Relaxed structures from a DFT study of the reaction Si-O + HF → Si-F + H-O of one molecule with one Si-O bond in amorphous SiO2 of low density

They can include metastable forms, forms that only their symmetry keeps from distorting, and reference structures, such as a clean host or a free molecule. Many lattices were held, and may come from another functional. Learned potentials proposed many of the starting structures, and made any amorphous part.

A cell of the film with the gas or its products, at a minimum along the reaction's path (1 F, 1 H, 72 O and 36 Si atoms), relaxed in r2SCAN+rVV10:
110
Lattice="12.0063 -0.0987 -0.417 -0.0958 12.1549 0.129 -0.4126 0.1279 12.502" pbc="T T T"
O 10.2 1.216 -0.244
O 7.911 2.498 -0.054
Si 7.574 4.057 -0.006
O 1.98 4.305 0.083
Si 10.808 10.109 0.123
O 11.813 11.386 0.111
O 1.518 6.924 0.319
O 11.695 8.771 0.285
O 7.91 12.03 0.297
O 8.911 4.912 0.393
O 0.78 1.845 0.477
Si 0.65 3.462 0.494
Si 1.26 8.464 0.728
O 7.258 9.51 0.741
Si 7.148 7.899 0.818
O 6.453 4.289 1.141
O 9.707 10.314 1.293
Si 8.135 10.758 1.287
O 8.518 7.309 1.474
Si 9.117 5.825 1.73
O 5.87 7.51 1.742
O 0.197 3.959 1.945
O 10.672 5.936 2.124
O 1.787 8.624 2.248
Si 6.724 4.438 2.727
O 7.696 11.133 2.81
O 8.222 5.095 2.89
Si -0.014 5.181 2.962
O 1.264 6.16 3.064
Si 5.299 7.009 3.179
O 5.601 5.419 3.335
O 3.714 7.201 3.274
O 6.7 2.969 3.395
Si 2.139 7.497 3.362
O 11.743 4.376 3.968
O 8.54 1.08 4.067
Si 8.33 11.602 4.235
O 6.035 7.848 4.372
O 9.695 10.727 4.413
O 8.661 8.234 4.548
Si 7.476 2.212 4.591
O 1.782 8.037 4.843
O 11.299 8.581 4.76
Si 9.856 9.239 5.055
Si 7.345 7.574 5.279
O 8.224 3.35 5.437
Si 11.371 4.947 5.421
O 6.385 1.46 5.525
O 9.839 5.398 5.484
O 7.377 5.961 5.458
O 7.441 11.291 5.579
Si 0.542 7.911 5.876
Si 8.416 4.844 5.984
O 0.256 6.346 6.152
Si 6.487 0.048 6.31
O 4.985 11.406 6.334
O 11.569 3.752 6.461
O 9.726 9.383 6.666
O 7.359 8.224 6.784
O 3.31 9.431 7.187
O 2.522 11.961 7.169
O 0.903 8.535 7.327
Si 3.8 10.956 7.313
O 8.282 4.735 7.597
Si 8.78 8.447 7.576
O 1.315 2.081 7.675
O 9.513 7.017 7.793
O 6.893 0.394 7.859
O 10.78 1.592 7.851
Si -0.081 2.835 8.04
Si 1.813 0.63 8.172
Si 2.235 8.736 8.207
Si 8.864 5.806 8.657
Si 11.11 0.318 8.815
O 2.85 7.354 8.795
O 4.38 11.078 8.819
O 0.409 11.952 8.789
O 8.624 9.077 9.027
O 9.783 11.441 8.957
O 2.898 0.919 9.39
O 0.076 3.628 9.424
Si 6.928 0.328 9.491
O 9.976 5.077 9.526
O 1.947 9.683 9.519
O 7.754 6.469 9.605
H 3.042 2.638 9.753
O 5.173 6.601 9.789
Si 8.847 10.433 9.83
F 3.163 3.553 9.949
Si 11.39 4.558 10.027
O 7.344 11 10.02
Si 4 12.076 10.029
O 5.484 0.691 10.179
Si 3.713 7.137 10.16
O 11.451 0.832 10.305
O 7.989 1.281 10.283
Si 6.521 6.312 10.619
O 0.429 5.871 10.65
O 3.803 8.569 10.946
Si 2.686 9.741 10.99
O 6.558 4.771 11.125
O 3.008 6.121 11.188
O 9.568 10.156 11.234
O 3.409 11.178 11.23
O 11.122 3.849 11.458
Si 1.561 5.867 11.816
O 6.59 7.366 11.849
Si 11.29 0.858 11.907
Si 8.214 1.302 11.911
O 1.634 9.545 12.188

A cell of the film with the gas or its products, at a minimum along the reaction's path (1 F, 1 H, 72 O and 36 Si atoms), relaxed in r2SCAN+rVV10:
110
Lattice="12.0063 -0.0987 -0.417 -0.0958 12.1549 0.129 -0.4126 0.1279 12.502" pbc="T T T"
O 10.195 1.193 -0.247
O 7.902 2.48 -0.089
Si 7.553 4.036 -0.056
Si 10.81 10.085 0.082
O 11.815 11.365 0.094
O 11.699 8.745 0.25
O 8.896 4.892 0.332
O 1.598 6.939 0.295
O 7.905 12.011 0.269
O 0.768 1.832 0.459
Si 0.615 3.44 0.466
Si 1.275 8.481 0.694
O 7.247 9.493 0.689
Si 7.136 7.883 0.76
O 6.443 4.288 1.096
O 9.698 10.279 1.243
Si 8.128 10.732 1.247
O 8.517 7.293 1.394
Si 9.111 5.809 1.662
O 5.871 7.493 1.7
O 0.264 3.979 1.926
O 10.668 5.912 2.056
O 1.804 8.65 2.21
Si 6.722 4.433 2.68
O 8.22 5.094 2.833
O 7.697 11.095 2.776
Si -0.009 5.198 2.936
O 1.249 6.202 3.033
Si 5.301 7.001 3.14
O 3.717 7.198 3.232
O 5.597 5.41 3.294
Si 2.149 7.522 3.327
O 6.711 2.966 3.351
O 11.751 4.4 3.945
O 8.548 1.064 3.999
Si 8.331 11.586 4.194
O 6.038 7.841 4.332
O 9.698 10.719 4.383
Si 7.509 2.212 4.535
O 8.664 8.231 4.483
O 11.308 8.571 4.677
O 1.806 8.066 4.809
Si 9.866 9.222 4.998
Si 7.359 7.561 5.223
O 8.298 3.351 5.345
Si 11.397 4.973 5.406
O 7.393 5.946 5.374
O 6.434 1.489 5.506
O 9.865 5.429 5.471
O 7.445 11.297 5.545
Si 0.553 7.938 5.827
Si 8.436 4.841 5.916
O 0.287 6.371 6.122
Si 6.507 0.071 6.283
O 4.989 11.463 6.299
O 11.602 3.788 6.457
O 9.763 9.323 6.615
O 7.393 8.184 6.739
O 3.289 9.515 7.122
O 2.541 12.056 7.156
O 0.89 8.594 7.269
Si 3.802 11.034 7.286
O 8.244 4.723 7.524
Si 8.81 8.409 7.539
O 1.336 2.145 7.739
O 6.918 0.399 7.833
O 9.524 6.973 7.802
O 10.784 1.643 7.86
Si -0.072 2.882 8.059
Si 2.232 8.8 8.136
Si 1.835 0.679 8.204
Si 8.794 5.774 8.617
O 2.851 7.397 8.677
O 0.407 11.986 8.744
Si 11.114 0.336 8.784
O 4.395 11.107 8.789
O 9.792 11.451 8.904
O 8.656 9.072 8.975
O 2.876 0.874 9.441
O 0.047 3.709 9.437
Si 6.939 0.315 9.465
O 7.665 6.473 9.514
O 1.961 9.704 9.48
O 9.819 4.987 9.551
O 5.105 6.543 9.754
Si 8.868 10.431 9.776
Si 11.262 4.559 10.047
O 7.362 10.982 9.976
Si 4.011 12.083 10.031
Si 3.644 7.105 10.064
O 5.511 0.68 10.167
O 11.44 0.824 10.289
O 8.014 1.259 10.257
Si 6.47 6.292 10.568
O 0.216 5.94 10.711
O 3.72 8.476 10.94
O 2.858 6.017 10.963
Si 2.689 9.731 10.957
O 6.541 4.753 11.074
O 9.598 10.149 11.178
O 3.488 11.114 11.217
O 11.05 3.823 11.474
Si 1.467 5.888 11.739
F 3.719 2.844 11.775
O 6.55 7.352 11.791
Si 11.281 0.833 11.888
Si 8.211 1.283 11.886
H 3.016 3.424 12.011
O 1.611 9.571 12.14
O 1.53 4.403 12.457

A cell of the film after the reaction (1 F, 1 H, 72 O and 36 Si atoms), relaxed in r2SCAN+rVV10:
110
Lattice="12.0063 -0.0987 -0.417 -0.0958 12.1549 0.129 -0.4126 0.1279 12.502" pbc="T T T"
O 10.262 1.234 -0.256
O 7.947 2.489 -0.139
Si 7.578 4.036 -0.045
O 2.007 4.317 0.023
Si 10.831 10.111 0.103
O 11.848 11.38 0.062
O 1.536 6.935 0.285
O 11.708 8.766 0.252
O 7.975 12.036 0.316
O 0.838 1.844 0.376
O 8.914 4.897 0.352
Si 0.697 3.458 0.482
Si 1.278 8.477 0.706
O 7.328 9.502 0.729
Si 7.214 7.894 0.795
O 6.467 4.239 1.117
O 9.762 10.322 1.301
Si 8.186 10.756 1.292
O 8.579 7.288 1.454
Si 9.148 5.788 1.699
O 5.925 7.503 1.703
O 0.305 3.909 1.972
O 10.707 5.846 2.098
O 1.788 8.622 2.231
Si 6.732 4.424 2.698
O 7.722 11.111 2.811
O 8.235 5.072 2.852
Si 0.043 5.146 2.973
O 1.299 6.157 3.05
Si 5.333 7.02 3.139
O 3.747 7.218 3.224
O 5.62 5.427 3.292
Si 2.17 7.5 3.336
O 6.696 2.972 3.401
O 8.548 1.083 4.045
O 11.819 4.403 4.02
Si 8.322 11.608 4.239
O 6.062 7.871 4.331
O 8.687 8.266 4.536
O 9.698 10.76 4.454
Si 7.524 2.242 4.58
O 1.825 8.047 4.819
O 11.339 8.638 4.756
Si 9.881 9.263 5.064
Si 7.366 7.594 5.248
O 8.344 3.397 5.331
Si 11.365 5.051 5.423
O 9.841 5.538 5.362
O 7.372 5.976 5.403
O 6.472 1.546 5.594
O 7.397 11.318 5.564
Si 8.46 4.893 5.893
Si 0.594 7.98 5.866
O 0.275 6.424 6.184
Si 6.516 0.112 6.347
O 4.963 11.575 6.428
O 11.39 3.921 6.563
O 9.751 9.373 6.68
O 7.392 8.204 6.771
O 2.413 12.051 7.069
O 1.003 8.654 7.278
O 3.424 9.626 7.359
Si 3.774 11.2 7.436
O 1.067 2.105 7.481
O 8.335 4.741 7.505
Si 8.805 8.426 7.577
O 9.559 7.004 7.796
O 6.983 0.384 7.883
O 10.595 1.682 7.898
Si 1.551 0.647 7.966
Si -0.249 2.893 8.031
Si 2.285 8.857 8.231
Si 8.889 5.774 8.613
O 0.163 11.951 8.551
Si 10.957 0.336 8.76
O 2.883 7.445 8.773
O 9.663 11.439 8.939
O 4.166 11.605 8.923
O 8.63 9.03 9.039
O 2.478 1.003 9.344
Si 6.962 0.293 9.512
O 0.108 3.573 9.455
O 9.979 5.002 9.483
O 7.762 6.412 9.555
O 1.919 9.755 9.552
O 5.189 6.651 9.787
Si 8.795 10.396 9.841
H 2.128 1.693 9.937
Si 11.394 4.54 10.032
O 7.283 10.926 10.033
Si 3.732 7.211 10.142
Si 4.029 0.321 10.218
O 5.616 0.763 10.246
O 11.467 0.779 10.234
O 8.127 1.176 10.263
O 0.423 5.869 10.613
Si 6.542 6.318 10.595
O 3.812 8.628 10.94
Si 2.707 9.825 10.998
O 6.534 4.779 11.109
O 3.001 6.14 11.107
F 3.623 1.553 11.228
O 9.562 10.162 11.23
O 3.391 11.245 11.276
O 11.135 3.882 11.487
Si 11.329 0.847 11.849
Si 1.565 5.892 11.773
O 6.665 7.375 11.817
Si 8.275 1.283 11.887
O 1.658 9.566 12.193

A cell of the film after the gas was taken out (72 O and 36 Si atoms), relaxed in r2SCAN+rVV10:
108
Lattice="12.0063 -0.0987 -0.417 -0.0958 12.1549 0.129 -0.4126 0.1279 12.502" pbc="T T T"
O 10.201 1.174 -0.205
O 7.926 2.491 -0.059
Si 7.586 4.049 -0.02
O 1.897 4.31 0.036
Si 10.818 10.089 0.117
O 11.829 11.363 0.125
O 1.628 6.97 0.31
O 11.705 8.748 0.291
O 7.897 12.021 0.305
O 8.919 4.912 0.368
O 0.773 1.832 0.508
Si 0.604 3.443 0.516
Si 1.284 8.495 0.728
O 7.248 9.501 0.721
Si 7.138 7.891 0.794
O 6.466 4.283 1.128
O 9.701 10.291 1.272
Si 8.131 10.74 1.28
O 8.522 7.308 1.429
Si 9.124 5.829 1.702
O 5.877 7.498 1.736
O 0.211 3.956 1.979
O 10.677 5.938 2.104
O 1.811 8.653 2.248
Si 6.739 4.436 2.714
O 7.703 11.098 2.811
O 8.232 5.106 2.866
Si -0.011 5.197 2.973
O 1.259 6.188 3.05
Si 5.306 6.998 3.173
O 5.607 5.407 3.321
O 3.722 7.193 3.263
O 6.735 2.969 3.385
Si 2.153 7.513 3.354
O 8.564 1.061 4.036
O 11.752 4.415 3.99
Si 8.34 11.584 4.23
O 6.044 7.833 4.369
O 9.703 10.71 4.421
O 8.669 8.223 4.514
Si 7.531 2.214 4.57
O 11.314 8.561 4.707
O 1.809 8.05 4.839
Si 9.873 9.211 5.032
Si 7.366 7.553 5.257
O 8.321 3.35 5.381
O 7.402 5.937 5.407
O 6.451 1.496 5.54
Si 11.407 4.975 5.454
O 9.876 5.433 5.53
O 7.452 11.298 5.581
Si 0.561 7.935 5.862
Si 8.446 4.839 5.959
O 0.298 6.372 6.178
Si 6.516 0.076 6.315
O 4.993 11.478 6.323
O 11.62 3.778 6.49
O 9.773 9.307 6.649
O 7.404 8.174 6.774
O 3.287 9.53 7.14
O 2.555 12.078 7.206
O 0.896 8.607 7.298
Si 3.809 11.043 7.311
O 8.242 4.718 7.565
Si 8.82 8.398 7.577
O 1.355 2.161 7.82
O 6.925 0.401 7.866
O 10.798 1.641 7.897
O 9.529 6.963 7.854
Si -0.066 2.891 8.109
Si 2.24 8.808 8.163
Si 1.85 0.688 8.261
Si 8.784 5.77 8.664
O 2.865 7.406 8.694
Si 11.127 0.339 8.826
O 4.417 11.095 8.809
O 0.424 11.99 8.794
O 9.805 11.453 8.941
O 8.664 9.074 9.007
Si 6.955 0.315 9.497
O 2.9 0.863 9.499
O 0.02 3.73 9.479
O 7.643 6.483 9.536
O 1.977 9.708 9.512
O 9.782 4.978 9.62
O 5.088 6.527 9.805
Si 8.882 10.43 9.81
O 7.375 10.984 10.01
Si 11.233 4.558 10.11
Si 3.622 7.088 10.097
Si 4.035 12.054 10.058
O 5.522 0.672 10.201
O 11.449 0.831 10.329
O 8.022 1.263 10.292
Si 6.462 6.297 10.605
O 0.17 5.947 10.782
O 2.816 5.993 10.96
O 3.696 8.448 10.991
Si 2.691 9.721 10.996
O 6.555 4.757 11.114
O 9.607 10.147 11.213
O 3.522 11.089 11.25
O 11.026 3.79 11.518
Si 1.447 5.88 11.784
O 6.552 7.357 11.826
Si 11.294 0.835 11.931
Si 8.223 1.284 11.921
O 1.609 9.606 12.18

A cell of the film with the gas or its products, at a minimum along the reaction's path (1 F, 1 H, 72 O and 36 Si atoms), relaxed in r2SCAN+rVV10:
110
Lattice="12.0063 -0.0987 -0.417 -0.0958 12.1549 0.129 -0.4126 0.1279 12.502" pbc="T T T"
O 10.191 1.16 -0.235
O 7.929 2.501 -0.06
Si 7.576 4.059 -0.037
O 1.857 4.322 0.006
Si 10.802 10.093 0.092
O 11.821 11.36 0.097
O 1.622 6.984 0.279
O 11.684 8.75 0.261
O 7.876 12.029 0.282
O 8.92 4.911 0.355
O 0.758 1.831 0.49
Si 0.581 3.442 0.497
Si 1.266 8.503 0.699
O 7.234 9.51 0.691
Si 7.129 7.897 0.764
O 6.466 4.33 1.109
O 9.687 10.302 1.247
Si 8.115 10.746 1.257
O 8.521 7.322 1.383
Si 9.12 5.844 1.675
O 5.877 7.507 1.718
O 0.193 3.958 1.962
O 10.674 5.957 2.076
O 1.793 8.664 2.218
Si 6.737 4.464 2.693
O 7.692 11.103 2.79
O 8.227 5.143 2.853
Si -0.019 5.208 2.947
O 1.256 6.195 3.02
Si 5.297 7.01 3.152
O 3.714 7.213 3.233
O 5.596 5.42 3.309
Si 2.143 7.523 3.322
O 6.746 2.992 3.355
O 8.562 1.069 4.005
O 11.742 4.436 3.968
Si 8.332 11.593 4.206
O 6.031 7.843 4.352
O 9.691 10.715 4.404
Si 7.54 2.234 4.537
O 8.656 8.23 4.489
O 11.301 8.564 4.68
O 1.798 8.06 4.808
Si 9.861 9.213 5.01
Si 7.355 7.557 5.234
O 8.342 3.362 5.348
Si 11.405 4.99 5.435
O 7.396 5.942 5.384
O 6.458 1.528 5.515
O 9.876 5.456 5.524
O 7.442 11.32 5.561
Si 0.554 7.946 5.835
Si 8.447 4.85 5.936
O 0.3 6.383 6.163
Si 6.508 0.107 6.284
O 4.979 11.522 6.289
O 11.622 3.781 6.458
O 9.765 9.303 6.629
O 7.395 8.176 6.751
O 3.275 9.569 7.101
O 2.548 12.118 7.192
O 0.89 8.631 7.264
Si 3.798 11.078 7.276
O 8.231 4.721 7.54
Si 8.808 8.399 7.559
O 6.905 0.43 7.844
O 10.778 1.655 7.876
O 1.339 2.187 7.852
O 9.516 6.967 7.853
Si -0.091 2.914 8.101
Si 2.237 8.831 8.123
Si 1.827 0.701 8.254
Si 8.744 5.779 8.649
O 2.869 7.429 8.639
Si 11.108 0.349 8.799
O 4.426 11.117 8.772
O 0.398 11.993 8.755
O 9.781 11.468 8.919
O 8.638 9.09 8.981
Si 6.945 0.333 9.469
O 2.869 0.839 9.504
O -0.046 3.773 9.457
O 7.585 6.514 9.478
O 1.978 9.724 9.48
O 9.701 4.982 9.645
O 5.044 6.493 9.799
Si 8.862 10.441 9.786
O 7.354 11.004 9.987
Si 4.008 12.034 10.035
Si 11.162 4.568 10.113
Si 3.582 7.072 10.056
O 5.492 0.692 10.179
O 11.444 0.833 10.302
O 7.984 1.29 10.28
Si 6.436 6.299 10.579
O 0.081 5.968 10.796
O 2.728 5.985 10.874
O 3.658 8.419 10.971
Si 2.676 9.706 10.972
O 6.587 4.765 11.079
H 5.066 2.043 11.201
O 9.583 10.158 11.189
O 3.542 11.056 11.227
O 10.988 3.769 11.508
F 4.603 2.628 11.778
Si 1.394 5.887 11.752
O 6.527 7.366 11.796
Si 11.289 0.834 11.905
Si 8.212 1.294 11.911
O 1.585 9.618 12.148

A cell of the film after the reaction (1 F, 1 H, 72 O and 36 Si atoms), relaxed in r2SCAN+rVV10:
110
Lattice="12.0063 -0.0987 -0.417 -0.0958 12.1549 0.129 -0.4126 0.1279 12.502" pbc="T T T"
O 7.975 2.508 -0.17
O 10.242 1.118 -0.122
Si 7.618 4.061 -0.073
Si 10.714 10.053 0.04
O 11.814 11.257 -0.02
O 7.874 12.049 0.13
O 8.931 4.942 0.323
O 11.481 8.656 0.305
O 0.772 1.77 0.492
Si 0.555 3.378 0.516
O 1.339 6.776 0.468
O 7.226 9.524 0.618
Si 7.148 7.914 0.736
Si 1.038 8.332 0.789
O 6.495 4.259 1.076
Si 8.083 10.795 1.148
O 9.652 10.369 1.213
O 8.546 7.349 1.363
Si 9.142 5.867 1.652
O 5.891 7.516 1.679
O 0.215 3.905 1.994
O 10.701 5.932 2.058
O 1.62 8.574 2.275
Si 6.752 4.454 2.661
O 7.651 11.181 2.664
O 8.228 5.164 2.813
Si -0.014 5.162 2.973
O 1.29 6.099 3.124
Si 5.291 7.002 3.098
O 5.582 5.407 3.23
O 3.706 7.232 3.164
O 6.78 2.997 3.348
Si 2.127 7.47 3.352
O 8.587 1.049 3.992
O 11.695 4.43 4.002
Si 8.312 11.57 4.095
O 6.033 7.804 4.308
O 9.648 10.657 4.31
Si 7.557 2.211 4.524
O 8.672 8.157 4.477
O 11.318 8.582 4.724
O 1.836 8.024 4.84
Si 9.842 9.19 4.992
Si 7.347 7.506 5.2
O 8.349 3.332 5.366
O 7.367 5.888 5.37
O 7.348 11.223 5.366
O 6.453 1.469 5.451
Si 11.387 5.016 5.465
O 9.855 5.479 5.541
Si 8.442 4.827 5.943
Si 0.584 7.967 5.865
O 0.28 6.412 6.213
Si 6.711 0.092 6.272
O 11.59 3.801 6.484
O 9.692 9.318 6.608
O 7.347 8.137 6.707
O 5.238 11.556 6.844
O 1 8.723 7.233
O 2.868 0.15 7.366
Si 8.724 8.427 7.545
O 3.429 9.749 7.512
O 7.654 0.449 7.552
O 8.266 4.718 7.553
O 10.765 1.603 7.838
Si 3.978 11.247 7.776
O 1.328 2.274 7.945
O 9.468 7.023 7.909
Si -0.154 2.917 8.12
Si 2.24 8.913 8.24
Si 1.857 0.829 8.429
Si 8.701 5.808 8.666
O 2.802 7.469 8.739
Si 11.129 0.326 8.792
O 0.452 12.033 8.773
O 8.436 9.166 8.926
O 9.876 11.374 8.923
Si 7.342 0.646 9.14
O 5.977 1.526 9.109
O 4.41 11.382 9.345
O 7.467 6.509 9.412
O -0.222 3.745 9.488
O 1.806 9.721 9.596
O 9.607 5.053 9.747
Si 8.781 10.49 9.745
O 2.679 1.015 9.828
H 5.829 2.155 9.826
O 4.949 6.494 9.891
O 7.36 11.277 9.86
O 8.345 1.388 10.208
Si 11.063 4.558 10.169
Si 3.521 7.147 10.159
O 11.411 0.858 10.295
Si 6.385 6.296 10.574
Si 3.719 12.197 10.567
O 0.044 5.922 10.795
O 3.634 8.533 11.013
O 6.557 4.753 11.063
O 2.667 6.117 11.05
Si 2.475 9.672 11.087
O 9.435 10.115 11.17
F 4.802 0.881 11.343
O 3.078 11.092 11.544
O 10.931 3.752 11.569
Si 8.313 1.307 11.848
Si 1.298 5.837 11.82
O 6.553 7.355 11.782
Si 11.303 0.774 11.898
O 1.36 9.331 12.171
O 1.421 4.352 12.471

A cell of the film with the gas or its products, at a minimum along the reaction's path (1 F, 1 H, 72 O and 36 Si atoms), relaxed in r2SCAN+rVV10:
110
Lattice="12.0063 -0.0987 -0.417 -0.0958 12.1549 0.129 -0.4126 0.1279 12.502" pbc="T T T"
O 10.247 1.217 -0.227
O 7.958 2.504 -0.061
Si 7.613 4.061 -0.01
O 1.973 4.334 0.064
Si 10.868 10.112 0.123
O 11.865 11.396 0.146
O 1.676 6.992 0.316
O 11.76 8.775 0.288
O 7.957 12.037 0.288
O 8.944 4.923 0.389
O 0.817 1.863 0.505
Si 0.663 3.475 0.511
Si 1.339 8.519 0.731
O 7.292 9.518 0.731
Si 7.177 7.908 0.811
O 6.491 4.28 1.141
O 9.746 10.301 1.277
Si 8.18 10.761 1.27
O 8.547 7.315 1.466
Si 9.15 5.833 1.726
O 5.904 7.522 1.74
O 0.242 3.983 1.969
O 10.701 5.945 2.132
O 1.851 8.675 2.257
Si 6.758 4.447 2.725
O 7.747 11.141 2.796
O 8.258 5.097 2.885
Si 0.026 5.212 2.979
O 1.289 6.211 3.051
Si 5.337 7.024 3.179
O 5.637 5.432 3.329
O 3.754 7.213 3.276
O 6.726 2.985 3.415
Si 2.183 7.533 3.362
O 11.807 4.419 3.995
O 8.578 1.091 4.057
Si 8.381 11.609 4.217
O 6.079 7.863 4.369
O 9.746 10.743 4.407
O 8.705 8.257 4.526
Si 7.54 2.234 4.587
O 11.35 8.596 4.732
O 1.837 8.064 4.849
Si 9.908 9.249 5.039
Si 7.396 7.59 5.265
O 8.296 3.37 5.423
O 7.431 5.975 5.424
Si 11.436 4.985 5.452
O 9.898 5.427 5.5
O 6.452 1.495 5.562
O 7.488 11.307 5.559
Si 0.593 7.952 5.878
Si 8.469 4.869 5.972
O 0.31 6.391 6.179
Si 6.552 0.042 6.323
O 5.036 11.444 6.314
O 11.634 3.801 6.503
H 5.179 2.229 6.567
O 9.79 9.369 6.652
O 7.426 8.222 6.777
O 3.348 9.5 7.163
O 2.571 12.027 7.18
F 4.586 2.214 7.304
O 0.942 8.604 7.318
Si 3.844 11.026 7.309
O 8.286 4.758 7.579
Si 8.845 8.446 7.575
O 1.383 2.147 7.744
O 9.562 7.011 7.822
O 6.993 0.375 7.857
O 10.837 1.665 7.913
Si -0.011 2.894 8.095
Si 1.89 0.687 8.216
Si 2.285 8.802 8.186
Si 8.867 5.807 8.661
O 2.899 7.401 8.738
Si 11.174 0.353 8.825
O 4.461 11.113 8.801
O 0.457 12.001 8.771
O 9.845 11.474 8.949
O 8.695 9.099 9.015
Si 6.993 0.332 9.494
O 2.921 0.874 9.466
O 0.139 3.721 9.468
O 2.019 9.719 9.522
O 9.927 5.026 9.552
O 7.752 6.491 9.588
O 5.176 6.583 9.793
Si 8.922 10.455 9.82
O 7.417 11.008 10.033
Si 4.068 12.091 10.033
Si 11.359 4.582 10.074
Si 3.705 7.119 10.121
O 5.559 0.702 10.182
O 11.511 0.831 10.331
O 8.06 1.291 10.278
Si 6.532 6.32 10.617
O 0.318 5.955 10.743
O 2.949 6.025 11.033
O 3.772 8.495 10.991
Si 2.749 9.754 10.999
O 6.586 4.779 11.128
O 9.657 10.169 11.218
O 3.563 11.134 11.237
O 11.111 3.84 11.491
Si 1.549 5.901 11.802
O 6.608 7.375 11.844
Si 11.341 0.862 11.929
Si 8.268 1.308 11.905
O 1.677 9.629 12.193

A cell of the film with the gas or its products, at a minimum along the reaction's path (1 F, 1 H, 72 O and 36 Si atoms), relaxed in r2SCAN+rVV10:
110
Lattice="12.0063 -0.0987 -0.417 -0.0958 12.1549 0.129 -0.4126 0.1279 12.502" pbc="T T T"
O 10.214 1.192 -0.239
O 7.932 2.489 -0.083
Si 7.587 4.044 -0.028
O 1.925 4.313 0.033
Si 10.829 10.091 0.09
O 11.833 11.37 0.105
O 1.63 6.969 0.289
O 11.719 8.753 0.263
O 7.917 12.023 0.268
O 8.919 4.907 0.372
O 0.777 1.844 0.476
Si 0.614 3.455 0.481
Si 1.297 8.496 0.708
O 7.252 9.506 0.715
Si 7.14 7.897 0.787
O 6.466 4.271 1.121
O 9.711 10.286 1.244
Si 8.144 10.748 1.249
O 8.508 7.302 1.443
Si 9.116 5.824 1.706
O 5.862 7.497 1.706
O 0.187 3.969 1.935
O 10.668 5.945 2.11
O 1.811 8.648 2.233
Si 6.733 4.428 2.705
O 7.72 11.126 2.775
O 8.23 5.09 2.871
Si -0.017 5.196 2.949
O 1.257 6.181 3.029
Si 5.302 7 3.148
O 3.718 7.186 3.249
O 5.61 5.412 3.31
Si 2.148 7.507 3.338
O 6.717 2.963 3.38
O 8.568 1.076 4.035
O 11.754 4.399 3.962
Si 8.353 11.595 4.197
O 6.044 7.847 4.332
O 9.72 10.725 4.381
O 8.674 8.238 4.502
Si 7.502 2.201 4.566
O 11.315 8.569 4.712
O 1.802 8.038 4.824
Si 9.876 9.234 5.013
Si 7.357 7.585 5.234
O 8.252 3.35 5.407
Si 11.406 4.957 5.426
O 7.398 5.969 5.41
O 6.427 1.454 5.512
O 9.868 5.403 5.506
O 7.457 11.274 5.53
Si 8.428 4.85 5.931
Si 0.559 7.926 5.854
O 0.281 6.362 6.152
Si 6.517 0.031 6.282
O 5.001 11.42 6.29
O 11.616 3.765 6.465
O 9.753 9.355 6.627
O 7.374 8.223 6.743
O 3.302 9.481 7.137
O 2.558 12.023 7.163
O 0.903 8.575 7.297
Si 3.819 10.999 7.286
Si 8.791 8.444 7.542
O 8.226 4.733 7.56
O 1.361 2.121 7.733
O 6.96 0.318 7.822
O 9.498 6.996 7.777
O 10.81 1.635 7.876
Si -0.038 2.865 8.066
H 7.137 3.568 8.134
Si 1.859 0.657 8.207
Si 2.246 8.779 8.164
F 6.459 3 8.479
Si 8.826 5.806 8.639
O 2.865 7.379 8.712
Si 11.138 0.328 8.801
O 4.424 11.078 8.783
O 0.428 11.973 8.758
O 9.814 11.447 8.92
O 8.64 9.085 8.987
O 2.907 0.855 9.441
O 0.101 3.7 9.435
Si 6.966 0.343 9.454
O 9.892 5.007 9.503
O 1.98 9.695 9.501
O 7.706 6.471 9.56
O 5.137 6.562 9.775
Si 8.876 10.442 9.795
Si 11.321 4.56 10.041
O 7.383 11.012 10.014
Si 4.047 12.06 10.017
Si 3.665 7.097 10.098
O 5.529 0.681 10.156
O 11.468 0.821 10.302
O 8.047 1.274 10.257
Si 6.492 6.305 10.601
O 0.275 5.936 10.711
O 2.905 6.002 11.005
O 3.732 8.471 10.971
Si 2.709 9.731 10.978
O 6.56 4.77 11.114
O 9.619 10.139 11.186
O 3.525 11.109 11.218
O 11.064 3.818 11.456
Si 1.505 5.88 11.775
O 6.579 7.371 11.815
Si 11.303 0.84 11.902
Si 8.235 1.29 11.883
O 1.637 9.605 12.171
